Relaxed structures: Zn0.5Cd0.5Se/Zn0.25Mg0.75Se on Zn0.625Cd0.375Se(001)

Each layer is strained to the substrate's lattice, and an alloy is one quasirandom cell.

A superlattice of the two layers (Cd12Mg17Se48Zn19), relaxed in r2SCAN:
96
Lattice="8.235 0 0 0 8.235 0 0 0 35.5718" pbc="T T T"
Cd 4.062 4.104 0.747
Zn 0.067 0.02 0.753
Cd 4.073 0.011 0.791
Cd 0.061 4.111 0.767
Se 6.309 0.099 2.193
Se 6.173 4.021 2.32
Se 1.943 8.228 2.342
Se 2.068 4.127 2.467
Zn 6.219 2.023 3.721
Zn 2.027 2.025 3.75
Zn 2.028 6.212 3.776
Cd 6.227 6.219 3.768
Se 4.128 1.936 5.046
Se 0.001 2.057 5.169
Se 4.011 6.283 5.193
Se 0.125 6.174 5.313
Zn 0.035 0.04 6.604
Zn 4.085 0.039 6.6
Zn 0.035 4.074 6.61
Cd 4.073 4.06 6.614
Se 6.178 0.008 7.9
Se 2.06 0.124 8.024
Se 6.292 4.12 8.032
Se 1.933 4.005 8.16
Zn 2.025 2.02 9.591
Cd 6.231 2.016 9.606
Cd 2.018 6.228 9.586
Cd 6.231 6.231 9.598
Se 4.007 2.06 11.016
Se 0.13 1.92 11.157
Se 4.122 6.164 11.157
Se 0.008 6.299 11.298
Zn 0.04 0.038 12.745
Cd 4.072 0.043 12.71
Cd 0.036 4.064 12.689
Cd 4.061 4.061 12.732
Se 6.275 0.137 14.16
Se 1.958 0.007 14.288
Se 6.183 3.994 14.282
Se 2.03 4.114 14.407
Zn 2.027 2.025 15.714
Zn 6.209 2.026 15.726
Zn 2.024 6.212 15.703
Cd 6.211 6.223 15.683
Se 4.11 2.031 17.048
Se 0.01 1.998 17.147
Se 4.005 6.193 17.13
Se 0.111 6.242 17.231
Zn 0.035 0.025 18.632
Mg 4.076 0.016 18.607
Mg 0.033 4.101 18.625
Mg 4.068 4.093 18.571
Se 6.155 4.122 20.027
Se 6.221 8.23 19.996
Se 2.004 0.02 20.134
Se 2.063 4.107 20.172
Mg 6.178 2.053 21.498
Zn 2.037 6.192 21.524
Mg 6.177 6.181 21.519
Zn 2.038 2.052 21.552
Se 0.034 2.06 22.968
Se 4.066 2.054 22.951
Se 0.051 6.175 22.981
Se 4.048 6.181 22.963
Mg 0.031 0.01 24.48
Mg 4.078 0.011 24.473
Mg 0.03 4.106 24.485
Mg 4.073 4.106 24.478
Se 6.17 8.23 25.938
Se 2.057 0.05 26.031
Se 2.048 4.058 26.047
Se 6.173 4.12 25.951
Zn 2.042 2.042 27.482
Mg 6.174 2.048 27.454
Mg 2.055 6.181 27.483
Mg 6.183 6.184 27.465
Se 0.051 2.012 28.937
Se 4.055 2.072 28.905
Se 0.004 6.228 28.989
Se 4.118 6.159 28.959
Zn 0.033 0.017 30.399
Mg 4.09 0.01 30.407
Mg 0.029 4.112 30.424
Mg 4.084 4.105 30.465
Se 6.24 0.016 31.791
Se 6.196 4.111 31.894
Se 1.997 8.229 31.903
Se 2.031 4.126 32.006
Zn 2.031 2.028 33.32
Mg 6.229 2.03 33.347
Mg 6.227 6.213 33.327
Zn 2.029 6.211 33.358
Se 4.058 2.04 34.688
Se 4.074 6.193 34.711
Se 0.088 1.96 34.819
Se 0.065 6.286 34.844
